Relaxed structures from a DFT study of these cases:
- a 2-atom Co cluster on Mo(110)
- a single Co adatom on Mo(110)
- a 3-atom Co cluster on Mo(110)
- a 4-atom Co cluster on Mo(110)
- a 5-atom Co cluster on Mo(110)
- a 6-atom Co cluster on Mo(110)

They can include metastable forms and reference structures, such as a clean host or a free molecule. Learned potentials proposed many of the starting structures, and made any amorphous part.

A slab (Co6Mo96, net moment 10.3 μB), relaxed in r2SCAN+rVV10 with the first 48 atoms held:
102
Lattice="10.8887 -7.6995 0 7.2591 10.266 0 0 0 25.2" pbc="T T F"
Mo 7.259 -5.133 2
Mo 9.981 -5.133 2
Mo 3.63 -2.566 2
Mo 6.352 -2.566 2
Mo 9.074 -2.566 2
Mo 11.796 -2.566 2
Mo 0 0 2
Mo 2.722 0 2
Mo 5.444 0 2
Mo 8.166 0 2
Mo 10.889 0 2
Mo 13.611 0 2
Mo 1.815 2.566 2
Mo 4.537 2.566 2
Mo 7.259 2.566 2
Mo 9.981 2.566 2
Mo 12.704 2.566 2
Mo 15.426 2.566 2
Mo 3.63 5.133 2
Mo 6.352 5.133 2
Mo 9.074 5.133 2
Mo 11.796 5.133 2
Mo 5.444 7.7 2
Mo 8.166 7.7 2
Mo 9.074 -6.416 4.223
Mo 5.444 -3.85 4.223
Mo 8.166 -3.85 4.223
Mo 10.889 -3.85 4.223
Mo 1.815 -1.283 4.223
Mo 4.537 -1.283 4.223
Mo 7.259 -1.283 4.223
Mo 9.981 -1.283 4.223
Mo 12.704 -1.283 4.223
Mo 0.907 1.283 4.223
Mo 3.63 1.283 4.223
Mo 6.352 1.283 4.223
Mo 9.074 1.283 4.223
Mo 11.796 1.283 4.223
Mo 14.518 1.283 4.223
Mo 2.722 3.85 4.223
Mo 5.444 3.85 4.223
Mo 8.166 3.85 4.223
Mo 10.889 3.85 4.223
Mo 13.611 3.85 4.223
Mo 4.537 6.416 4.223
Mo 7.259 6.416 4.223
Mo 9.981 6.416 4.223
Mo 6.352 8.983 4.223
Mo 9.993 -5.12 6.439
Mo 9.076 -2.555 6.439
Mo 11.802 -2.552 6.429
Mo 10.879 0.005 6.444
Mo 13.598 -0.012 6.43
Mo 1.83 2.582 6.434
Mo 4.554 2.57 6.435
Mo 7.264 2.566 6.448
Mo 12.692 2.559 6.438
Mo 15.415 2.553 6.438
Mo 5.437 7.687 6.44
Mo 8.154 7.691 6.439
Mo 7.258 -5.132 6.468
Mo 6.348 -2.57 6.477
Mo 2.717 0.002 6.467
Mo 5.439 -0.007 6.46
Mo 8.156 0 6.453
Mo 9.978 2.569 6.45
Mo 3.638 5.131 6.45
Mo 6.357 5.129 6.45
Mo 9.083 5.135 6.457
Mo 11.805 5.133 6.468
Mo 10.887 7.698 6.484
Mo 7.256 10.262 6.464
Mo 10.928 -3.781 8.581
Mo 7.243 -1.285 8.602
Mo 9.97 -1.274 8.585
Mo 12.695 -1.278 8.552
Mo 14.467 1.221 8.582
Mo 3.667 1.302 8.611
Mo 6.353 1.278 8.599
Mo 9.06 1.285 8.585
Mo 11.782 1.29 8.583
Mo 2.74 3.847 8.582
Mo 5.466 3.834 8.575
Mo 8.17 3.848 8.589
Mo 16.323 3.848 8.643
Mo 10.891 3.852 8.601
Mo 4.548 6.408 8.584
Mo 7.266 6.416 8.579
Mo 9.995 6.418 8.601
Mo 11.848 -6.335 8.67
Mo 5.51 -3.891 8.678
Mo 8.201 -3.801 8.656
Mo 4.498 -1.278 8.655
Mo 17.202 1.232 8.652
Mo 13.568 3.804 8.654
Mo 9.014 8.957 8.673
Co 10.119 -5.132 10.427
Co 15.428 2.444 10.425
Co 10.708 -7.525 10.541
Co 7.613 -5.377 10.528
Co 2.363 0.167 10.45
Co 16.414 3.781 12.017

A slab (Co6Mo96, net moment 8.6 μB), relaxed in RPBE with the first 48 atoms held:
102
Lattice="10.9981 -7.7769 0 7.3321 10.3691 0 0 0 25.4533" pbc="T T F"
Mo 7.332 -5.185 2.02
Mo 10.081 -5.185 2.02
Mo 3.667 -2.592 2.02
Mo 6.416 -2.592 2.02
Mo 9.165 -2.592 2.02
Mo 11.915 -2.592 2.02
Mo 0 0 2.02
Mo 2.749 0 2.02
Mo 5.499 0 2.02
Mo 8.248 0 2.02
Mo 10.998 0 2.02
Mo 13.748 0 2.02
Mo 1.833 2.592 2.02
Mo 4.583 2.592 2.02
Mo 7.332 2.592 2.02
Mo 10.081 2.592 2.02
Mo 12.832 2.592 2.02
Mo 15.581 2.592 2.02
Mo 3.667 5.185 2.02
Mo 6.416 5.185 2.02
Mo 9.165 5.185 2.02
Mo 11.915 5.185 2.02
Mo 5.499 7.777 2.02
Mo 8.248 7.777 2.02
Mo 9.165 -6.481 4.265
Mo 5.499 -3.889 4.265
Mo 8.248 -3.889 4.265
Mo 10.998 -3.889 4.265
Mo 1.833 -1.296 4.265
Mo 4.583 -1.296 4.265
Mo 7.332 -1.296 4.265
Mo 10.081 -1.296 4.265
Mo 12.832 -1.296 4.265
Mo 0.916 1.296 4.265
Mo 3.667 1.296 4.265
Mo 6.416 1.296 4.265
Mo 9.165 1.296 4.265
Mo 11.915 1.296 4.265
Mo 14.664 1.296 4.265
Mo 2.749 3.889 4.265
Mo 5.499 3.889 4.265
Mo 8.248 3.889 4.265
Mo 10.998 3.889 4.265
Mo 13.748 3.889 4.265
Mo 4.583 6.48 4.265
Mo 7.332 6.48 4.265
Mo 10.081 6.48 4.265
Mo 6.416 9.073 4.265
Mo 7.341 -5.173 6.506
Mo 10.084 -5.184 6.514
Mo 12.829 -5.185 6.514
Mo 3.68 -2.578 6.508
Mo 6.426 -2.583 6.505
Mo 9.17 -2.592 6.514
Mo 11.923 -2.593 6.521
Mo 2.745 0 6.514
Mo 5.488 -0.009 6.505
Mo 8.234 -0.014 6.509
Mo 10.986 -0.011 6.508
Mo 13.747 0.001 6.544
Mo 4.574 2.581 6.506
Mo 7.314 2.569 6.5
Mo 10.068 2.569 6.487
Mo 12.829 2.587 6.527
Mo 15.571 2.593 6.529
Mo 18.322 2.593 6.521
Mo 3.676 5.184 6.529
Mo 6.418 5.19 6.527
Mo 9.179 5.208 6.486
Mo 11.932 5.208 6.5
Mo 5.5 7.776 6.545
Mo 8.261 7.787 6.509
Mo 4.58 -1.294 8.649
Mo 7.334 -1.298 8.648
Mo 11.904 -6.478 8.663
Mo 5.526 -3.863 8.714
Mo 8.257 -3.899 8.655
Mo 11.009 -3.891 8.662
Mo 1.827 -1.291 8.662
Mo 10.088 -1.301 8.661
Mo 12.847 -1.289 8.676
Mo 3.657 1.307 8.656
Mo 6.389 1.27 8.715
Mo 9.13 1.25 8.727
Mo 14.608 1.332 8.739
Mo 17.399 1.29 8.676
Mo 5.453 3.848 8.741
Mo 2.757 3.891 8.675
Mo 8.239 3.887 8.669
Mo 11.007 3.89 8.668
Mo 13.793 3.929 8.741
Mo 16.489 3.886 8.674
Mo 4.639 6.445 8.739
Mo 10.116 6.528 8.727
Mo 11.857 1.251 8.753
Mo 7.39 6.527 8.754
Co 12.56 2.771 10.525
Co 6.688 5.004 10.521
Co 7.486 2.626 10.553
Co 10.007 2.731 10.586
Co 9.242 5.046 10.585
Co 11.759 5.148 10.553

A slab (Co6Mo96, net moment 7.9 μB), relaxed in RPBE with the first 48 atoms held:
102
Lattice="10.9981 -7.7769 0 7.3321 10.3691 0 0 0 25.4533" pbc="T T F"
Mo 7.332 -5.185 2.02
Mo 10.081 -5.185 2.02
Mo 3.667 -2.592 2.02
Mo 6.416 -2.592 2.02
Mo 9.165 -2.592 2.02
Mo 11.915 -2.592 2.02
Mo 0 0 2.02
Mo 2.749 0 2.02
Mo 5.499 0 2.02
Mo 8.248 0 2.02
Mo 10.998 0 2.02
Mo 13.748 0 2.02
Mo 1.833 2.592 2.02
Mo 4.583 2.592 2.02
Mo 7.332 2.592 2.02
Mo 10.081 2.592 2.02
Mo 12.832 2.592 2.02
Mo 15.581 2.592 2.02
Mo 3.667 5.185 2.02
Mo 6.416 5.185 2.02
Mo 9.165 5.185 2.02
Mo 11.915 5.185 2.02
Mo 5.499 7.777 2.02
Mo 8.248 7.777 2.02
Mo 9.165 -6.481 4.265
Mo 5.499 -3.889 4.265
Mo 8.248 -3.889 4.265
Mo 10.998 -3.889 4.265
Mo 1.833 -1.296 4.265
Mo 4.583 -1.296 4.265
Mo 7.332 -1.296 4.265
Mo 10.081 -1.296 4.265
Mo 12.832 -1.296 4.265
Mo 0.916 1.296 4.265
Mo 3.667 1.296 4.265
Mo 6.416 1.296 4.265
Mo 9.165 1.296 4.265
Mo 11.915 1.296 4.265
Mo 14.664 1.296 4.265
Mo 2.749 3.889 4.265
Mo 5.499 3.889 4.265
Mo 8.248 3.889 4.265
Mo 10.998 3.889 4.265
Mo 13.748 3.889 4.265
Mo 4.583 6.48 4.265
Mo 7.332 6.48 4.265
Mo 10.081 6.48 4.265
Mo 6.416 9.073 4.265
Mo 7.34 -5.164 6.498
Mo 10.089 -5.192 6.512
Mo 3.666 -2.593 6.522
Mo 6.413 -2.574 6.494
Mo 9.155 -2.604 6.493
Mo 11.907 -2.607 6.5
Mo 14.656 -2.58 6.529
Mo 2.75 -0.004 6.514
Mo 5.496 0.008 6.514
Mo 8.239 -0.012 6.503
Mo 10.987 -0.019 6.506
Mo 13.744 0.008 6.532
Mo 16.484 0.007 6.536
Mo 1.838 2.59 6.514
Mo 4.587 2.603 6.521
Mo 7.338 2.587 6.532
Mo 10.076 2.572 6.501
Mo 12.843 2.609 6.504
Mo 15.59 2.606 6.497
Mo 6.416 5.187 6.547
Mo 9.167 5.174 6.527
Mo 11.924 5.201 6.503
Mo 8.248 7.763 6.528
Mo 7.336 10.364 6.518
Mo 8.246 -3.879 8.63
Mo 7.315 -1.292 8.649
Mo 9.18 -6.486 8.659
Mo 11.012 -3.906 8.656
Mo 5.505 -3.847 8.707
Mo 10.034 -1.36 8.673
Mo 12.795 -1.371 8.736
Mo 4.569 -1.291 8.672
Mo 9.125 1.249 8.731
Mo 0.936 1.283 8.668
Mo 3.659 1.304 8.657
Mo 6.414 1.297 8.673
Mo 14.71 1.37 8.746
Mo 8.304 3.836 8.74
Mo 2.756 3.882 8.675
Mo 5.495 3.91 8.662
Mo 10.982 3.922 8.723
Mo 13.823 3.957 8.682
Mo 7.339 6.468 8.663
Mo 10.098 6.474 8.722
Mo 6.416 9.073 8.675
Mo 9.167 9.061 8.661
Mo 15.492 -1.241 8.752
Mo 11.921 1.288 8.753
Co 10.955 -0.086 10.526
Co 13.422 0.231 10.535
Co 12.086 5.034 10.509
Co 10.447 2.339 10.596
Co 12.858 2.717 10.596
Co 11.969 1.275 12.111
